Relaxed point defects in Sr3GeO5 (I4cm)

Each is one defect in a periodic cell, named by the atoms that it adds and removes. Nearby atoms may have rearranged, and its site needn't be the most stable one. Unless it was free, the lattice is the bulk crystal's, which may come from another functional.

One O vacancy (Ge10O49Sr30), relaxed in r2SCAN:
89
Lattice="0 0 -11.2703 -3.4388 10.3163 -5.6352 13.7551 -6.8776 11.2703" pbc="T T T"
Sr -2.179 8.115 -14.135
Ge 0.185 3.615 -11.497
Sr -0.022 0.111 -11.235
Sr -0.039 6.909 -11.248
O 2.411 5.787 -10.466
O 0.978 2.521 -10.255
O -0.911 4.445 -10.282
O -2.339 7.768 -10.33
O 0.025 0.003 -8.686
Sr 1.239 4.668 -8.578
Sr 2.185 1.257 -8.527
Sr 4.702 5.643 -8.52
Sr -1.265 9.064 -8.528
O 3.465 3.441 -8.371
O 0.016 6.881 -8.385
O 2.502 5.939 -6.884
O -2.575 7.85 -6.884
O 2.349 -0.779 -6.799
O 4.541 0.854 -6.784
O 7.728 2.363 -6.763
O 0.972 2.479 -6.79
O -0.997 4.368 -6.813
O 6.037 4.519 -6.833
Sr 3.418 3.467 -5.827
Sr 0.017 6.838 -5.83
Ge 3.441 0.034 -5.697
Ge 0 3.448 -5.703
Ge 6.836 3.446 -5.705
Ge 3.404 6.847 -5.684
Sr 6.884 -0.03 -5.645
O 4.262 -1.063 -4.601
O 9.369 0.915 -4.579
O 2.62 1.13 -4.599
O 5.715 2.645 -4.62
O 7.885 4.305 -4.601
O 0.956 4.452 -4.614
O 4.276 5.782 -4.599
O 7.731 -2.552 -4.455
O 10.307 -3.429 -3.111
O 6.855 0.035 -3.105
Sr 5.638 -2.161 -2.874
Sr 9.039 -1.24 -2.876
Sr 4.673 1.272 -2.864
Sr 1.222 2.123 -2.872
Sr 8.134 2.207 -2.908
Sr -1.302 4.671 -2.893
Sr 5.618 4.693 -2.878
Sr 2.175 5.619 -2.823
O 3.336 3.46 -2.474
O 0.014 6.791 -2.463
O 11.077 -1.089 -1.203
O 6.022 2.39 -1.179
O 7.826 4.463 -1.161
O 4.559 6.068 -1.171
O 12.805 -4.392 -1.15
O 4.556 -0.85 -1.148
O 2.325 0.739 -1.143
O 9.365 1.038 -1.143
O 7.835 -2.411 -1.043
Ge 3.439 -0.063 -0.055
Ge 10.3 0 -0.077
Ge 6.886 3.442 -0.081
Sr 10.46 -3.442 -0.018
Sr 6.894 0.019 0.024
Sr 3.469 3.37 0.015
O 2.647 -1.189 1.029
O 4.256 1.047 1.034
O 7.863 2.533 1.048
O 5.819 4.336 0.986
O 5.794 -2.609 1.063
O 9.328 -0.836 1.105
O 10.325 -3.448 2.512
O 6.851 -0.014 2.544
O 10.317 3.415 2.546
Sr 12.538 -4.649 2.671
Sr 8.133 -2.197 2.741
Sr 11.562 -1.257 2.713
Sr 5.648 2.17 2.745
Sr 4.68 -1.277 2.79
Sr 9.06 1.253 2.757
O 6.035 -2.359 4.487
O 9.359 -1.076 4.575
Sr 13.732 -6.859 5.6
Sr 10.323 -3.457 5.606
Ge 6.905 -3.433 5.557
Ge 10.342 -0.004 5.568
O 11.448 -0.855 6.631
O 12.821 -4.402 6.677
Sr 11.569 -5.619 8.384
